Relaxed structures: P6/mmm YGa2(0001) on I4/mmm Ba2SnO4(001)

6 cells of YGa2(0001) on 5 of Ba2SnO4(001), with [11-20] along [010]; the film is strained by −0.5% and −4.2% in the plane and +2.6% along its normal. The learned potential PET-MAD placed the film on the substrate, for up to three pairs of terminations. DFT then relaxed up to 6 Å on each side of the interface, with the rest of the substrate held and the rest of the film rigid, and the same atoms of each slab alone.

The strained slab of P6/mmm YGa2(0001) alone (36 Ga and 18 Y atoms), relaxed in r2SCAN+rVV10:
54
Lattice="4.1438 0 0 0 20.719 0 0 0 24" pbc="T T F"
Y 1.255 0.69 6.83
Y 3.328 4.139 6.831
Y 1.256 7.594 6.833
Y 3.327 11.042 6.831
Y 1.255 14.5 6.83
Y 3.327 17.954 6.829
Ga 3.327 1.831 8.722
Ga 1.255 5.285 8.725
Ga 3.327 8.739 8.728
Ga 1.255 12.193 8.716
Ga 3.327 15.646 8.711
Ga 1.255 19.098 8.713
Ga 1.255 2.953 9.036
Ga 3.327 6.408 9.031
Ga 1.255 9.862 9.037
Ga 3.327 13.315 9.038
Ga 1.255 16.767 9.043
Ga 3.327 20.219 9.04
Y 1.255 0.648 10.997
Y 3.327 4.104 10.998
Y 1.255 7.553 10.998
Y 3.327 11.011 10.998
Y 1.255 14.46 10.998
Y 3.327 17.915 10.997
Ga 3.326 1.817 13.084
Ga 1.255 2.937 13.097
Ga 1.255 5.27 13.084
Ga 3.327 6.39 13.097
Ga 3.326 8.723 13.084
Ga 1.255 9.843 13.097
Ga 1.255 12.177 13.084
Ga 3.327 13.297 13.097
Ga 3.326 15.63 13.084
Ga 1.255 16.75 13.097
Ga 1.255 19.083 13.084
Ga 3.327 20.203 13.097
Y 1.257 0.648 15.171
Y 3.329 4.101 15.171
Y 1.257 7.554 15.171
Y 3.329 11.007 15.171
Y 1.257 14.461 15.171
Y 3.329 17.914 15.171
Ga 3.324 1.813 17.079
Ga 1.252 2.933 17.078
Ga 1.252 5.266 17.079
Ga 3.324 6.386 17.078
Ga 3.324 8.72 17.079
Ga 1.252 9.84 17.078
Ga 1.252 12.173 17.079
Ga 3.324 13.293 17.078
Ga 3.324 15.626 17.079
Ga 1.252 16.746 17.078
Ga 1.252 19.079 17.079
Ga 3.324 20.199 17.078

The interface (30 Ba, 36 Ga, 60 O, 15 Sn and 18 Y atoms), relaxed in r2SCAN+rVV10:
159
Lattice="4.1438 0 0 0 20.719 0 0 0 44.8" pbc="T T F"
O 4.139 0.004 7.147
O 4.139 4.147 7.147
O 4.139 8.291 7.147
O 4.139 12.435 7.147
O 4.139 16.579 7.147
Ba 2.072 2.072 7.245
Ba 2.072 6.216 7.245
Ba 2.072 10.36 7.245
Ba 2.072 14.504 7.245
Ba 2.072 18.647 7.245
O 2.069 0.001 9.189
Sn 4.14 0.001 9.187
O 4.142 2.074 9.19
O 2.069 4.144 9.189
Sn 4.14 4.145 9.187
O 4.142 6.217 9.19
O 2.069 8.288 9.189
Sn 4.14 8.289 9.187
O 4.142 10.361 9.19
O 2.069 12.432 9.189
Sn 4.14 12.432 9.187
O 4.142 14.505 9.19
O 2.069 16.576 9.189
Sn 4.14 16.576 9.187
O 4.142 18.649 9.19
Ba 2.067 2.071 11.132
Ba 2.067 6.215 11.132
Ba 2.067 10.359 11.132
Ba 2.067 14.503 11.132
Ba 2.067 18.647 11.132
O 4.143 0.005 11.256
O 4.143 4.149 11.256
O 4.143 8.293 11.256
O 4.143 12.436 11.256
O 4.143 16.58 11.256
O 2.072 2.072 13.752
O 2.072 6.216 13.752
O 2.072 10.36 13.752
O 2.072 14.503 13.752
O 2.072 18.647 13.752
Ba 0 0 13.877
Ba 0 4.144 13.877
Ba 0 8.288 13.877
Ba 0 12.431 13.877
Ba 0 16.575 13.877
O 2.072 0 15.823
O 0 2.072 15.823
Sn 2.072 2.072 15.823
O 2.072 4.144 15.823
O 0 6.216 15.823
Sn 2.072 6.216 15.823
O 2.072 8.288 15.823
O 0 10.36 15.823
Sn 2.072 10.36 15.823
O 2.072 12.431 15.823
O 0 14.503 15.823
Sn 2.072 14.503 15.823
O 2.072 16.575 15.823
O 0 18.647 15.823
Sn 2.072 18.647 15.823
Ba 0 0 17.769
Ba 0 4.144 17.769
Ba 0 8.288 17.769
Ba 0 12.431 17.769
Ba 0 16.575 17.769
O 2.072 2.072 17.894
O 2.072 6.216 17.894
O 2.072 10.36 17.894
O 2.072 14.503 17.894
O 2.072 18.647 17.894
O 0.003 16.58 20.306
O 0.003 0.08 20.36
O 0.003 4.126 20.42
O 0.003 8.328 20.413
O 0.003 12.401 20.441
Ba 2.074 2.101 20.513
Ba 2.075 14.469 20.499
Ba 2.075 18.672 20.472
Ba 2.074 6.229 20.551
Ba 2.074 10.392 20.562
Sn 0.003 16.601 22.34
O 2.075 16.603 22.311
O 0.003 18.686 22.345
O 2.074 8.311 22.431
O 0.003 14.508 22.392
Sn 0.003 20.717 22.41
O 2.075 0.005 22.46
O 0.003 2.067 22.509
Sn 0.003 4.148 22.489
O 2.075 4.142 22.53
O 0.003 6.196 22.478
Sn 0.003 8.309 22.47
Sn 0.003 12.467 22.532
O 0.003 10.424 22.588
O 2.075 12.452 22.589
O 0.003 16.629 24.339
Ba 2.075 2.004 24.398
Ba 2.075 14.695 24.357
Ba 2.076 18.52 24.399
Ba 2.075 6.324 24.509
O 0.003 8.279 24.465
Ba 2.074 10.296 24.534
O 0.003 20.684 24.513
O 0.002 4.076 24.598
O 0.004 12.638 24.694
Ga 0.004 20.404 26.44
Ga 0.003 3.897 26.565
Ga 0.005 13.031 26.659
Ga 0.008 17.944 27.265
Ga 2.076 0.292 27.625
Ga 2.075 2.849 27.573
Ga 0.009 6.113 27.631
Ga 2.078 14.224 27.574
Ga 2.079 16.704 27.664
Ga 2.081 7.28 27.832
Ga 0.009 10.818 27.765
Ga 2.081 9.635 27.892
Y 0.005 1.539 29.407
Y 0.007 15.425 29.464
Y 2.08 12.043 29.569
Y 2.081 4.995 29.657
Y 0.008 8.438 29.668
Y 2.08 18.875 29.674
Ga 0.008 13.125 31.529
Ga 2.08 16.558 31.526
Ga 0.008 20.021 31.517
Ga 2.08 2.707 31.57
Ga 2.08 9.666 31.626
Ga 0.009 6.168 31.692
Ga 0.008 3.829 31.783
Ga 2.08 7.311 31.794
Ga 0.008 10.792 31.828
Ga 2.08 14.237 31.848
Ga 2.08 0.399 31.874
Ga 0.008 17.682 31.873
Y 0.008 1.557 33.788
Y 2.08 5.01 33.788
Y 0.008 8.463 33.788
Y 2.08 11.916 33.788
Y 0.008 15.37 33.788
Y 2.08 18.823 33.788
Ga 2.079 0.389 35.888
Ga 2.079 2.723 35.877
Ga 0.007 3.842 35.888
Ga 0.007 6.176 35.877
Ga 2.079 7.295 35.888
Ga 2.079 9.63 35.877
Ga 0.007 10.749 35.888
Ga 0.007 13.083 35.877
Ga 2.079 14.202 35.888
Ga 2.079 16.536 35.877
Ga 0.007 17.655 35.888
Ga 0.007 19.989 35.877
Y 0.001 1.556 37.861
Y 2.073 5.009 37.861
Y 0.001 8.462 37.861
Y 2.073 11.916 37.861
Y 0.001 15.369 37.861
Y 2.073 18.822 37.861

The strained slab of P6/mmm YGa2(0001) alone (36 Ga and 18 Y atoms), relaxed in r2SCAN+rVV10:
54
Lattice="4.1438 0 0 0 20.719 0 0 0 24" pbc="T T F"
Ga 0.012 6.284 6.842
Ga 0.012 13.19 6.841
Ga 2.084 16.643 6.85
Ga 0.012 20.096 6.844
Ga 2.084 0.483 6.883
Ga 2.084 2.831 6.851
Ga 0.012 3.937 6.888
Ga 2.084 7.389 6.881
Ga 2.084 9.737 6.853
Ga 0.012 10.843 6.889
Ga 2.084 14.296 6.882
Ga 0.012 17.749 6.888
Y 0.012 1.652 8.8
Y 2.084 5.108 8.8
Y 0.012 8.557 8.8
Y 2.084 12.015 8.801
Y 0.012 15.464 8.8
Y 2.084 18.92 8.801
Ga 2.084 2.812 10.831
Ga 0.012 6.265 10.833
Ga 2.084 9.718 10.832
Ga 0.012 13.171 10.835
Ga 2.084 16.625 10.834
Ga 0.012 20.078 10.834
Ga 0.012 17.742 11.05
Ga 2.084 0.476 11.051
Ga 0.012 3.929 11.052
Ga 2.084 7.383 11.052
Ga 0.012 10.835 11.052
Ga 2.084 14.289 11.051
Y 0.013 1.629 13.021
Y 2.084 5.082 13.021
Y 0.013 8.535 13.021
Y 2.084 11.988 13.021
Y 0.013 15.442 13.021
Y 2.084 18.895 13.021
Ga 2.083 0.461 15.121
Ga 2.083 2.795 15.11
Ga 0.011 3.914 15.121
Ga 0.011 6.248 15.11
Ga 2.083 7.367 15.121
Ga 2.083 9.701 15.11
Ga 0.011 10.82 15.121
Ga 0.011 13.155 15.11
Ga 2.083 14.274 15.121
Ga 2.083 16.608 15.11
Ga 0.011 17.727 15.121
Ga 0.011 20.061 15.11
Y 0.006 1.628 17.094
Y 2.077 5.081 17.094
Y 0.006 8.534 17.094
Y 2.077 11.987 17.094
Y 0.006 15.44 17.094
Y 2.077 18.894 17.094
